Relaxed crystal structures

Bi2GeTe4 (R-3m), relaxed in PBEsol:
{"group": "R-3m", "cell": {"a": 4.316, "c": 40.796}, "sites": [["Ge", "3a", 0, 0, 0], ["Te", "6c", 0, 0, 0.2935], ["Bi", "6c", 0, 0, 0.424], ["Te", "6c", 0, 0, 0.1337]]}

Bi2Ge3Te6 (R-3m), relaxed in r2SCAN+rVV10:
{"group": "R-3m", "cell": {"a": 4.282, "c": 62.682}, "sites": [["Ge", "3a", 0, 0, 0], ["Te", "6c", 0, 0, 0.3602], ["Ge", "6c", 0, 0, 0.7205], ["Te", "6c", 0, 0, 0.0803], ["Bi", "6c", 0, 0, 0.4475], ["Te", "6c", 0, 0, 0.809]]}

Bi2Ge7Te10 (R-3m), relaxed in r2SCAN+rVV10:
{"group": "R-3m", "cell": {"a": 4.245, "c": 103.715}, "sites": [["Ge", "3a", 0, 0, 0], ["Te", "6c", 0, 0, 0.683], ["Ge", "6c", 0, 0, 0.3661], ["Te", "6c", 0, 0, 0.0491], ["Ge", "6c", 0, 0, 0.7322], ["Te", "6c", 0, 0, 0.4151], ["Ge", "6c", 0, 0, 0.0983], ["Te", "6c", 0, 0, 0.7809], ["Bi", "6c", 0, 0, 0.4683], ["Te", "6c", 0, 0, 0.1522]]}

BiSn4AsTe4 (R-3m), relaxed in r2SCAN+rVV10:
{"group": "R-3m", "cell": {"a": 4.389, "c": 55.152}, "sites": [["Bi", "3a", 0, 0, 0], ["Te", "6c", 0, 0, 0.7006], ["Sn", "6c", 0, 0, 0.405], ["Te", "6c", 0, 0, 0.1022], ["Sn", "6c", 0, 0, 0.8071], ["As", "3b", 0, 0, 0.5]]}

Bi2Sn5As2Te5 (R-3m), relaxed in r2SCAN+rVV10:
{"group": "R-3m", "cell": {"a": 4.376, "c": 75.925}, "sites": [["Sn", "3a", 0, 0, 0], ["Te", "6c", 0, 0, 0.358], ["Sn", "6c", 0, 0, 0.716], ["Te", "6c", 0, 0, 0.0738], ["Sn", "6c", 0, 0, 0.4321], ["As", "6c", 0, 0, 0.7863], ["Bi", "6c", 0, 0, 0.1398], ["Te", "3b", 0, 0, 0.5]]}

SnBiAsTe (R-3m), relaxed in r2SCAN+rVV10:
{"group": "R-3m", "cell": {"a": 4.314, "c": 42.921}, "sites": [["Te", "3a", 0, 0, 0], ["Sn", "6c", 0, 0, 0.3777], ["As", "6c", 0, 0, 0.7485], ["Bi", "6c", 0, 0, 0.1183], ["Te", "3b", 0, 0, 0.5]]}

BiAs3Te6 (R-3m), relaxed in r2SCAN+rVV10:
{"group": "R-3m", "cell": {"a": 4.138, "c": 120.234}, "sites": [["Te", "3a", 0, 0, 0], ["Bi", "6c", 0, 0, 0.3513], ["Te", "6c", 0, 0, 0.6999], ["Te", "6c", 0, 0, 0.0585], ["As", "6c", 0, 0, 0.4048], ["Te", "6c", 0, 0, 0.7531], ["As", "6c", 0, 0, 0.1015], ["Te", "6c", 0, 0, 0.4477], ["Te", "6c", 0, 0, 0.8053], ["As", "6c", 0, 0, 0.1516], ["Te", "3b", 0, 0, 0.5]]}

BiAs3Te6 (Cm), relaxed in r2SCAN+rVV10:
{"group": "Cm", "cell": {"a": 14.692, "b": 4.115, "c": 10.305, "beta": 96.35}, "sites": [["Bi", "2a", 0.205, 0, 0.148], ["As", "2a", 0.8059, 0, 0.8655], ["As", "2a", 0.6244, 0, 0.464], ["As", "2a", 0.3869, 0, 0.5762], ["Te", "2a", 0.0349, 0, 0.3218], ["Te", "2a", 0.9691, 0, 0.7236], ["Te", "2a", 0.7849, 0, 0.3694], ["Te", "2a", 0.2294, 0, 0.6772], ["Te", "2a", 0.3853, 0, 0.0329], ["Te", "2a", 0.6301, 0, 0.9493]]}

BiAs3Te6 (R-3m), relaxed in r2SCAN+rVV10:
{"group": "R-3m", "cell": {"a": 8.306, "c": 30.148}, "sites": [["Te", "3a", 0, 0, 0], ["Te", "9e", 0.5, 0, 0], ["Bi", "6c", 0, 0, 0.3992], ["As", "18h", 0.5022, 0.4978, 0.3955], ["Te", "6c", 0, 0, 0.2221], ["Te", "18h", 0.5133, 0.4867, 0.2154]]}
